Relaxed crystal structures

K3LiSiO4 (P21/c), relaxed in r2SCAN:
{"group": "P2_1/c", "cell": {"a": 11.273, "b": 9.67, "c": 11.771, "beta": 121.46}, "sites": [["K", "4e", 0.1433, 0.0807, 0.1088], ["K", "4e", 0.1617, 0.0905, 0.591], ["K", "4e", 0.1879, 0.7417, 0.5298], ["K", "4e", 0.3106, 0.7319, 0.8407], ["K", "4e", 0.3471, 0.0873, 0.458], ["K", "4e", 0.3544, 0.0825, 0.9399], ["Li", "4e", 0.0139, 0.1346, 0.2834], ["Li", "4e", 0.4829, 0.1217, 0.7638], ["Si", "4e", 0.0242, 0.1123, 0.7833], ["Si", "4e", 0.4806, 0.1253, 0.2662], ["O", "4e", 0.0439, 0.7038, 0.6465], ["O", "4e", 0.0954, 0.5451, 0.8614], ["O", "4e", 0.1103, 0.5228, 0.3738], ["O", "4e", 0.1232, 0.2219, 0.7632], ["O", "4e", 0.3783, 0.2282, 0.1416], ["O", "4e", 0.3966, 0.5578, 0.2542], ["O", "4e", 0.3993, 0.5105, 0.7768], ["O", "4e", 0.4563, 0.7249, 0.101]]}

K4Al3Si3O12 (P-43n), relaxed in r2SCAN:
{"group": "P-43n", "cell": {"a": 9.272}, "sites": [["K", "8e", 0.1849, 0.1849, 0.1849], ["Al", "6d", 0.25, 0, 0.5], ["Si", "6c", 0.25, 0.5, 0], ["O", "24i", 0.1442, 0.1536, 0.4773]]}

KSiB3 (R-3m), relaxed in r2SCAN:
{"group": "R-3m", "cell": {"a": 5.159, "c": 16.791}, "sites": [["K", "6c", 0, 0, 0.2127], ["Si", "6c", 0, 0, 0.4231], ["B", "18h", 0.1148, -0.1148, 0.042]]}

RbSiB3 (R-3m), relaxed in r2SCAN:
{"group": "R-3m", "cell": {"a": 5.208, "c": 17.65}, "sites": [["Rb", "6c", 0, 0, 0.2081], ["Si", "6c", 0, 0, 0.418], ["B", "18h", 0.1143, -0.1143, 0.0398]]}

K2SiB6As (R-3m), relaxed in r2SCAN:
{"group": "R-3m", "cell": {"a": 5.069, "c": 43.719}, "sites": [["K", "6c", 0, 0, 0.1231], ["K", "6c", 0, 0, 0.3506], ["Si", "6c", 0, 0, 0.0299], ["As", "6c", 0, 0, 0.4341], ["B", "18h", -0.1153, 0.1153, 0.2852], ["B", "18h", 0.1157, -0.1157, 0.2529]]}

K2SiB6As (R-3m), relaxed in r2SCAN:
{"group": "R-3m", "cell": {"a": 5.079, "c": 40.166}, "sites": [["K", "6c", 0, 0, 0.1337], ["K", "6c", 0, 0, 0.3145], ["Si", "6c", 0, 0, 0.0326], ["As", "6c", 0, 0, 0.2239], ["B", "18h", 0.1154, -0.1154, 0.4208], ["B", "18h", -0.1152, 0.1152, 0.3856]]}

K2GeSiB6 (R3m), relaxed in r2SCAN:
{"group": "R3m", "cell": {"a": 5.19, "c": 16.921}, "sites": [["K", "3a", 0, 0, 0.213], ["K", "3a", 0, 0, 0.7876], ["Si", "3a", 0, 0, 0.4211], ["Ge", "3a", 0, 0, 0.5759], ["B", "9b", 0.1145, -0.1145, 0.0422], ["B", "9b", -0.1131, 0.1131, -0.0411]]}

K2AlSiB6 (R3m), relaxed in r2SCAN:
{"group": "R3m", "cell": {"a": 5.292, "c": 17.328}, "sites": [["K", "3a", 0, 0, 0.213], ["K", "3a", 0, 0, 0.7899], ["Si", "3a", 0, 0, 0.4119], ["Al", "3a", 0, 0, 0.5863], ["B", "9b", 0.1133, -0.1133, 0.0411], ["B", "9b", -0.1102, 0.1102, -0.0412]]}

KAl3Si (I4mm), relaxed in r2SCAN:
{"group": "I4mm", "cell": {"a": 4.436, "c": 10.917}, "sites": [["K", "2a", 0, 0, 0], ["Al", "4b", 0, 0.5, 0.2537], ["Si", "2a", 0, 0, 0.3834], ["Al", "2a", 0, 0, 0.6168]]}

RbK5Si6B18 (P3m1), relaxed in r2SCAN:
{"group": "P3m1", "cell": {"a": 5.169, "c": 16.921}, "sites": [["Rb", "1a", 0, 0, 0.2124], ["K", "1c", "2/3", "1/3", 0.1236], ["K", "1c", "2/3", "1/3", 0.5499], ["K", "1b", "1/3", "2/3", 0.4585], ["K", "1b", "1/3", "2/3", 0.8804], ["K", "1a", 0, 0, 0.7886], ["Si", "1b", "1/3", "2/3", 0.0896], ["Si", "1b", "1/3", "2/3", 0.2501], ["Si", "1a", 0, 0, 0.4278], ["Si", "1a", 0, 0, 0.5804], ["Si", "1c", "2/3", "1/3", 0.7583], ["Si", "1c", "2/3", "1/3", 0.911], ["B", "3d", 0.1147, -0.1147, 0.0416], ["B", "3d", -0.1148, 0.1148, -0.0418], ["B", "3d", 0.7815, -0.7815, 0.3806], ["B", "3d", 0.5521, -0.5521, 0.2974], ["B", "3d", 0.448, -0.448, 0.7111], ["B", "3d", 0.2186, -0.2186, 0.6277]]}

K2MgSiO4 (C2221), relaxed in r2SCAN:
{"group": "C222_1", "cell": {"a": 7.838, "b": 7.842, "c": 7.798}, "sites": [["K", "4a", 0.7255, 0, 0], ["K", "4b", 0, 0.7727, 0.25], ["Mg", "4b", 0, 0.2108, 0.25], ["Si", "4a", 0.2917, 0, 0], ["O", "8c", 0.1771, 0.0603, 0.1643], ["O", "8c", 0.4139, 0.1593, 0.9411]]}

K2Si2B6O (R-3m), relaxed in r2SCAN:
{"group": "R-3m", "cell": {"a": 5.097, "c": 18.788}, "sites": [["K", "6c", 0, 0, 0.2055], ["Si", "6c", 0, 0, 0.4081], ["O", "3b", 0, 0, 0.5], ["B", "18h", 0.1157, -0.1157, 0.0376]]}

RbK5Si6B18 (P-3m1), relaxed in r2SCAN:
{"group": "P-3m1", "cell": {"a": 5.168, "c": 33.88}, "sites": [["Rb", "2d", "1/3", "2/3", 0.0213], ["K", "2d", "2/3", "1/3", 0.1928], ["K", "2c", 0, 0, 0.1472], ["K", "2c", 0, 0, 0.3578], ["K", "2d", "1/3", "2/3", 0.312], ["K", "2d", "2/3", "1/3", 0.4771], ["Si", "2c", 0, 0, 0.0431], ["Si", "2d", "1/3", "2/3", 0.1316], ["Si", "2d", "1/3", "2/3", 0.208], ["Si", "2d", "2/3", "1/3", 0.2969], ["Si", "2d", "2/3", "1/3", 0.373], ["Si", "2c", 0, 0, 0.4619], ["B", "6i", 0.5518, -0.5518, 0.1081], ["B", "6i", 0.7813, -0.7813, 0.0665], ["B", "6i", -0.1147, 0.1147, 0.2732], ["B", "6i", 0.1147, -0.1147, 0.2316], ["B", "6i", 0.2186, -0.2186, 0.4383], ["B", "6i", 0.448, -0.448, 0.3967]]}

RbK5Si6B18 (Cm), relaxed in r2SCAN:
{"group": "Cm", "cell": {"a": 8.954, "b": 15.508, "c": 6.378, "beta": 117.9}, "sites": [["Rb", "2a", 0.2103, 0, 0.6308], ["K", "4b", 0.212, 0.3332, 0.6367], ["K", "2a", 0.7865, 0, 0.3609], ["K", "4b", 0.7877, 0.3337, 0.3631], ["Si", "2a", 0.4221, 0, 0.267], ["Si", "4b", 0.4226, 0.3332, 0.2683], ["Si", "2a", 0.5783, 0, 0.7326], ["Si", "4b", 0.577, 0.3327, 0.7328], ["B", "2a", 0.1547, 0, 0.1212], ["B", "4b", 0.157, 0.3327, 0.127], ["B", "4b", 0.9825, 0.0572, 0.1227], ["B", "4b", 0.9854, 0.2757, 0.1269], ["B", "4b", 0.9845, 0.3906, 0.1255], ["B", "2a", 0.8421, 0, 0.8716], ["B", "4b", 0.8442, 0.3326, 0.8768], ["B", "4b", 0.0137, 0.0577, 0.8731], ["B", "4b", 0.0157, 0.2759, 0.8753], ["B", "4b", 0.0173, 0.3902, 0.8768]]}
